Relaxed structures from a DFT study of these cases:
- an O vacancy near the interface of amorphous Al2O3 on amorphous In3GaZn2O8
- an O vacancy with 2 N in place of 2 O beside it near the interface of amorphous Al2O3 on amorphous In3GaZn2O8

They can include metastable forms and reference structures, such as a clean host or a free molecule. Learned potentials proposed many of the starting structures, and made any amorphous part.

A periodic cell (Al52Ga10In30N2O155Zn20), relaxed in HSE06:
269
Lattice="11 0 0 0 11 0 0 0 26.1985" pbc="T T T"
O 1.014 4.811 0.036
O 0.393 10.081 0.215
In 8.328 3.433 0.343
O 7.582 9.381 0.256
O 5.596 7.046 0.608
Zn 3.619 0.24 0.714
In 2.631 3.579 0.687
Zn 6.91 0.127 0.794
O 9.269 5.106 1.021
O 6.01 3.067 1.149
Ga 5.765 5.145 1.059
In 3.525 7.353 1.105
In 9.439 9.151 1.116
O 1.39 7.758 1.164
In 10.997 6.212 1.297
O 3.888 5.1 1.414
Zn 0.099 2.174 1.605
O 9.235 2.182 1.684
O 3.333 9.578 1.681
O 3.376 1.882 1.819
Zn 1.394 9.701 2.018
O 9.491 7.471 2.377
O 5.931 10.907 2.471
O 1.364 3.309 2.609
O 0.903 0.606 2.665
O 6.601 5.536 2.732
Zn 8.533 5.627 2.733
O 8.907 10.448 2.663
In 5.327 1.954 2.779
O 4.024 7.136 3.139
Zn 4.083 5.019 3.426
Ga 2.291 1.675 3.462
Zn 8.908 2.57 3.52
O 0.591 6.354 3.513
In 4.319 9.494 3.483
O 0.291 9.298 3.723
Ga 10.378 10.942 3.657
O 7.17 1.871 3.882
O 9.445 4.374 4.011
O 3.699 0.482 4.114
Ga 10.248 7.617 4.11
O 4.741 3.38 4.159
In 7.277 10.64 4.22
In 0.619 4.315 4.304
Zn 2.394 6.995 4.262
In 6.423 6.692 4.504
O 5.987 8.893 4.583
O 10.05 1.391 4.692
O 2.595 5.13 4.801
O 8.504 7.069 4.887
O 3.034 8.667 5.083
O 1.83 2.296 5.186
Zn 1.251 9.273 5.485
In 6.379 2.8 5.595
O 8.864 10.068 5.572
O 6.883 4.833 5.769
Zn 4.351 0.75 5.887
O 10.86 7.886 5.91
O 6.421 0.579 5.998
In 8.942 4.792 6.074
O 5.101 6.582 6.084
In 3.01 3.812 6.28
O 0.051 4.599 6.288
In 4.692 8.495 6.515
In 9.231 0.918 6.569
O 4.585 2.52 6.725
O 8.254 2.808 6.761
In 8.732 8.3 6.757
Zn 1.317 1.245 6.885
Zn 0.18 6.302 7.111
O 1.37 10.235 7.103
O 4.373 10.415 7.284
Zn 5.802 5.308 7.426
O 9.152 6.349 7.543
O 6.763 8.682 7.627
O 2.111 2.784 7.92
O 10.698 1.406 7.963
In 6.382 10.845 8.044
O 3.948 4.817 8.059
O 1.352 7.141 8.317
Ga 0.773 8.92 8.295
O 8.343 0.341 8.397
O 4.039 8.015 8.558
O 9.932 8.979 8.608
In 4.121 2.714 8.838
In 7.932 2.822 8.862
O 6.065 1.769 8.954
O 6.904 4.738 9.005
In 3.456 10.022 9.14
In 0.52 3.018 9.253
Zn 8.706 5.657 9.31
In 3.065 6.261 9.332
O 9.68 3.945 9.369
In 5.983 7.913 9.526
O 3.374 0.972 9.688
O 1.486 9.635 9.824
In 9.786 0.345 9.879
O 5.541 9.917 9.968
O 7.832 7.368 10.22
Ga 9.441 8.269 10.241
O 1.993 4.349 10.442
O 0.307 1.456 10.64
O 4.972 6.425 10.641
O 8.187 1.733 10.734
O 4.76 3.311 10.786
Zn 6.079 1.722 10.909
O 10.121 6.703 10.94
Zn 6.116 4.801 11.021
Zn 2.079 0.78 11.068
O 2.286 7.018 11.21
O 9.686 9.737 11.344
In 0.726 5.609 11.598
Zn 1.489 8.776 11.56
Ga 3.241 3.61 11.849
Zn 5.076 10.184 11.822
O 3.006 10.125 11.896
Zn 8.374 6.414 12.091
In 8.994 2.783 12.284
N 7.598 4.683 12.34
O 10.688 3.958 12.404
O 5.543 0.913 12.524
O 2.411 2.101 12.484
In 3.964 6.788 12.555
O 3.867 4.836 12.982
O 5.142 8.579 12.968
O 8.373 8.028 13.224
Ga 9.818 9.247 13.192
O 0.531 8.549 13.283
O 10.268 1.337 13.389
Ga 1.066 1.636 13.652
O 0.913 5.792 13.705
In 3.129 9.751 13.879
Ga 6.263 1.387 14.122
Al 10.988 4.38 14.085
N 7.764 2.501 14.215
Al 7.76 4.393 14.169
O 2.874 7.688 14.159
In 6.74 8.579 14.334
O 1.692 0.121 14.564
Al 1.027 7.265 14.62
O 0.944 3.096 14.783
O 9.439 4.839 14.785
O 9.495 10.073 14.825
O 6.462 10.583 14.786
In 9.213 1.211 15.249
O 7.191 5.718 15.255
O 10.344 7.387 15.463
O 5.349 1.598 15.873
Al 8.935 6.28 15.896
O 5.66 7.757 15.93
O 3.228 9.479 15.928
O 4.043 5.896 16.03
Al 3.502 7.626 16.017
O 1.81 6.855 16.214
Al 9.874 8.962 16.155
Al 1.872 10.614 16.311
O 2.982 3.535 16.439
Al 5.743 5.891 16.357
Al 6.241 0.138 16.459
Al 1.263 2.758 16.533
O 8.274 8.162 16.558
O 10.41 2.182 16.701
Al 2.47 5.229 16.694
O 7.94 0.429 16.867
Al 4.568 2.896 16.877
O 0.36 9.744 16.911
O 1.994 1.213 16.959
O 5.797 4.19 17.107
O 0.631 4.356 17.165
O 8.91 5.233 17.366
Al 6.678 8.256 17.439
O 5.605 9.838 17.434
Al 9.845 3.687 17.476
O 8.098 2.96 17.871
O 6.632 6.416 17.943
O 3.812 7.804 17.902
Al 7.313 4.539 18.03
Al 4.121 9.454 18.31
O 2.625 10.337 18.272
Al 8.002 1.312 18.388
O 4.283 2.03 18.396
O 2.556 5.36 18.482
Al 2.592 1.215 18.727
Al 0.857 9.664 18.68
O 1.471 2.626 18.942
Al 2.702 7.001 18.997
O 6.53 0.645 19.142
Al 1.124 4.434 19.093
O 1.345 8.058 19.212
O 6.913 8.554 19.208
O 10.206 3.553 19.272
O 10.178 9.126 19.282
O 9.369 0.963 19.438
O 0.04 5.8 19.512
O 0.776 0.229 19.621
Al 10.93 1.915 19.616
Al 7.255 6.825 19.689
O 7.544 4.819 19.83
Al 5.133 1.582 19.915
Al 10.692 7.49 19.964
Al 9.466 5.085 20.083
O 8.948 6.854 20.141
O 4.588 9.406 20.12
Al 6.437 10.008 20.252
Al 9.541 10.402 20.266
O 3.43 0.945 20.387
O 3.455 6.821 20.577
O 5.966 2.885 20.921
O 5.956 6.425 20.867
O 1.829 4.384 20.97
O 8.021 10.219 21.056
Al 6.162 4.682 21.304
Al 4.852 7.806 21.283
O 5.637 0.407 21.369
O 0.451 1.929 21.355
Al 3.848 10.54 21.448
Al 0.967 0.206 21.501
O 2.142 9.874 21.579
Al 2.988 5.526 21.672
O 0.234 7.442 21.666
O 9.854 4.647 21.763
O 10.44 10.389 21.764
O 6.204 8.805 21.934
Al 1.414 3.124 22.13
Al 6.496 1.745 22.241
O 4.4 4.568 22.201
Al 1.772 8.174 22.414
Al 0.218 5.767 22.611
O 3.681 8.275 22.605
Al 7.617 9.511 22.613
O 8.181 2.174 22.719
O 7.222 4.788 22.824
O 1.983 6.339 22.867
O 2.82 2.385 22.973
Al 8.805 3.912 22.977
O 4.042 10.905 23.272
O 1.038 0.425 23.437
O 0.771 4.065 23.428
Al 10.477 9.933 23.434
Al 4.177 3.382 23.51
O 9.014 8.833 23.465
O 7.094 10.955 23.619
O 5.624 2.361 23.67
Al 2.693 0.837 23.847
O 10.098 5.964 23.946
O 0.804 8.819 23.895
O 5.056 6.366 24.084
Al 8.404 1.193 24.223
Al 4.161 7.812 24.217
Al 6.594 5.676 24.253
Al 5.44 10.694 24.333
Al 9.303 7.365 24.473
O 9.84 0.231 24.557
O 9.373 3.443 24.615
O 5.405 9.003 24.823
O 7.606 7.026 24.854
Al 0.082 3.879 25.02
Al 0.556 0.582 25.307
O 4.032 3.316 25.286
O 2.847 7.965 25.361
O 2.376 0.577 25.512
O 7.483 1.696 25.643
Al 5.708 2.516 25.592
O 6.607 4.505 25.583
Al 1.079 8.454 25.652
O 5.229 0.666 25.807
O 0.465 2.283 25.848
Al 6.567 8.106 25.828
O 10.291 7.804 25.873

A periodic cell (Al52Ga10In30O158Zn20), relaxed in r2SCAN:
270
Lattice="11 0 0 0 11 0 0 0 26.1985" pbc="T T T"
O 7.614 9.42 0.233
O 0.377 10.055 0.21
In 8.267 3.442 0.431
O 5.593 7.091 0.615
Zn 3.642 0.216 0.695
In 2.618 3.565 0.679
Zn 6.967 0.174 0.782
O 9.265 5.1 1.021
Ga 5.754 5.176 1.036
In 3.517 7.355 1.105
In 9.466 9.143 1.089
O 6.016 3.072 1.151
O 1.382 7.761 1.165
In 0.006 6.19 1.304
O 3.873 5.112 1.389
Zn 0.085 2.151 1.637
O 9.224 2.135 1.7
O 3.329 9.569 1.671
O 3.373 1.855 1.799
Zn 1.394 9.685 2.026
O 9.489 7.467 2.356
O 5.951 10.889 2.441
O 1.359 3.31 2.583
O 0.91 0.584 2.671
O 6.612 5.523 2.684
Zn 8.536 5.633 2.747
O 8.915 10.432 2.67
In 5.317 1.939 2.782
O 4.051 7.113 3.152
Ga 2.31 1.666 3.448
Zn 4.058 5.012 3.402
Zn 8.895 2.563 3.537
O 0.575 6.345 3.52
In 4.342 9.496 3.468
O 0.286 9.277 3.726
Ga 10.378 10.931 3.678
O 7.155 1.857 3.889
O 9.434 4.364 4.006
O 3.752 0.497 4.111
Ga 10.234 7.609 4.112
O 4.679 3.378 4.154
In 7.292 10.623 4.218
In 0.593 4.279 4.321
Zn 2.386 7 4.26
In 6.367 6.684 4.45
O 5.998 8.893 4.595
O 10.028 1.387 4.704
O 2.556 5.136 4.768
O 8.49 7.058 4.868
O 3.026 8.682 5.051
O 1.81 2.282 5.15
Zn 1.241 9.258 5.473
In 6.372 2.787 5.618
O 6.846 4.832 5.625
O 8.884 10.038 5.591
Zn 4.393 0.703 5.901
O 10.861 7.86 5.93
O 6.495 0.555 6.061
In 8.873 4.782 6.093
O 5.051 6.587 6.056
In 3.034 3.811 6.229
O 10.994 4.524 6.329
In 4.665 8.506 6.532
In 9.146 0.915 6.578
O 4.572 2.478 6.708
In 8.682 8.255 6.749
Zn 1.372 1.204 6.847
O 8.234 2.808 6.794
Zn 0.164 6.24 7.09
O 1.382 10.172 7.116
O 4.37 10.422 7.316
Zn 5.751 5.314 7.355
O 9.16 6.332 7.569
O 6.742 8.655 7.678
O 2.048 2.814 7.844
O 10.744 1.309 7.907
O 3.893 4.816 7.991
Ga 0.734 8.83 8.249
In 6.37 10.83 8.16
O 1.279 7.083 8.34
O 8.349 0.449 8.533
O 3.918 8.037 8.529
O 9.863 8.947 8.63
O 6.926 4.67 8.691
In 4.059 2.679 8.809
In 7.792 2.728 8.948
O 5.925 1.695 9.061
In 0.427 3.056 9.13
In 3.37 10 9.179
Zn 8.551 5.564 9.268
In 3.012 6.216 9.322
O 3.058 0.961 9.527
In 5.916 7.833 9.545
In 10.116 0.041 9.629
O 9.572 3.867 9.599
O 1.196 9.735 9.818
O 5.484 9.862 9.982
O 7.773 7.225 10.278
Ga 9.376 8.157 10.277
O 1.818 4.396 10.353
O 4.788 6.476 10.612
O 0.082 1.55 10.671
O 4.507 3.332 10.733
Zn 1.94 0.791 11.043
O 7.834 1.98 10.96
O 10.08 6.652 11.064
Zn 5.929 2.128 11.16
O 2.155 7.1 11.18
O 9.677 9.654 11.342
Zn 1.366 8.843 11.569
Ga 3.007 3.595 11.671
In 0.739 5.649 11.755
O 2.946 10.121 11.775
Zn 5.177 10.356 11.783
In 9.371 2.717 11.986
Zn 8.381 6.296 12.147
O 2.35 2.064 12.446
In 3.905 6.897 12.416
O 10.872 3.918 12.566
O 5.378 1.015 12.662
O 8.09 4.556 12.738
O 3.264 4.933 12.899
O 5.132 8.714 12.953
O 8.33 7.944 13.238
Ga 9.78 9.155 13.179
O 0.502 8.505 13.326
O 10.295 1.337 13.44
Ga 1.104 1.583 13.698
In 3.279 9.775 13.789
O 0.814 5.786 13.887
O 2.908 7.681 14.118
Ga 6.071 1.638 14.244
O 5.677 3.559 14.208
Al 7.404 4.107 14.282
Al 0.025 4.294 14.286
In 6.753 8.671 14.336
O 7.841 2.333 14.426
O 1.761 0.054 14.524
Zn 3.932 4.26 14.534
Al 1.031 7.296 14.681
O 1.113 3.022 14.846
O 9.489 9.996 14.813
O 6.484 10.654 14.789
In 9.311 1.093 15.3
O 9.653 4.508 15.378
O 7.319 5.592 15.371
O 10.36 7.336 15.56
O 4.105 5.835 15.874
O 5.69 7.713 15.906
O 3.341 9.467 15.873
Al 9.001 6.18 16.019
Al 3.604 7.639 15.954
O 5.398 1.552 16.078
O 1.91 6.908 16.238
Al 9.883 8.936 16.188
O 3.149 3.573 16.318
Al 1.98 10.575 16.272
Al 5.819 5.886 16.397
Al 6.331 0.099 16.484
Al 1.329 2.688 16.622
O 8.286 8.185 16.597
Al 2.426 5.249 16.726
O 10.522 2.119 16.758
O 8.04 0.368 16.902
O 2.177 1.181 16.907
O 0.422 9.741 16.86
Al 4.662 2.88 17.008
O 0.78 4.389 17.086
Al 9.871 3.764 17.223
O 5.795 4.231 17.242
O 5.664 9.795 17.438
Al 6.723 8.254 17.468
O 8.965 5.334 17.626
O 8.133 2.978 17.738
O 3.888 7.749 17.871
O 6.643 6.447 17.974
Al 7.352 4.535 18.096
O 2.69 10.288 18.239
Al 4.179 9.406 18.305
Al 8.034 1.353 18.366
O 4.261 2.095 18.508
O 2.638 5.341 18.482
Al 0.903 9.665 18.635
Al 2.617 1.162 18.743
O 1.52 2.632 18.782
Al 2.748 6.997 18.99
O 6.544 0.691 19.108
O 10.283 3.582 19.119
Al 1.158 4.432 19.081
O 1.392 8.068 19.187
O 6.958 8.575 19.239
O 10.215 9.156 19.24
O 9.394 0.985 19.419
O 0.859 0.267 19.514
Al 10.948 1.938 19.491
O 0.127 5.836 19.472
Al 7.284 6.846 19.716
O 7.556 4.793 19.868
Al 9.512 5.093 19.922
Al 10.719 7.51 19.93
Al 5.147 1.599 19.977
O 8.99 6.861 20.096
O 4.611 9.384 20.115
Al 6.453 10.03 20.247
Al 9.535 10.414 20.235
O 3.408 0.924 20.426
O 3.474 6.822 20.581
O 1.862 4.357 20.934
O 5.984 6.431 20.88
O 5.993 2.871 20.976
O 8.032 10.256 21.053
O 0.495 1.948 21.242
O 5.649 0.398 21.347
Al 6.206 4.672 21.315
Al 4.88 7.801 21.304
Al 1.013 0.231 21.423
O 2.14 9.854 21.536
Al 3.859 10.508 21.452
O 9.917 4.645 21.621
O 0.21 7.478 21.648
Al 2.995 5.519 21.663
O 10.477 10.42 21.702
O 6.22 8.818 21.965
Al 1.399 3.124 22.111
O 4.416 4.585 22.205
Al 6.575 1.699 22.295
Al 1.765 8.184 22.393
Al 0.167 5.775 22.522
O 3.678 8.285 22.602
Al 7.618 9.584 22.629
O 8.236 2.289 22.69
O 7.249 4.852 22.832
O 1.935 6.323 22.83
O 2.812 2.415 22.98
Al 8.896 4.098 22.978
O 4.054 10.916 23.259
O 1.054 0.455 23.385
O 0.697 4.047 23.408
Al 10.492 9.991 23.388
Al 4.193 3.391 23.502
O 9.027 8.883 23.456
O 7.084 0.07 23.554
O 5.639 2.376 23.678
Al 2.703 0.847 23.826
O 9.862 5.879 23.766
O 0.805 8.848 23.87
O 5.041 6.393 24.089
Al 6.588 5.714 24.25
Al 4.172 7.857 24.221
Al 8.59 1.482 24.253
Al 5.467 10.743 24.32
Al 9.273 7.366 24.414
O 9.879 0.292 24.54
O 9.388 3.329 24.624
O 5.414 9.049 24.824
O 7.59 7.068 24.859
Al 0.107 3.788 25.033
Al 0.582 0.552 25.309
O 4.028 3.319 25.284
O 2.838 7.971 25.347
O 2.392 0.51 25.486
O 7.5 1.724 25.645
Al 5.709 2.521 25.584
O 6.601 4.536 25.58
Al 1.075 8.435 25.625
O 5.24 0.688 25.81
O 10.319 7.727 25.801
Al 6.571 8.153 25.84
O 0.528 2.248 25.883
O 1 4.812 26.19
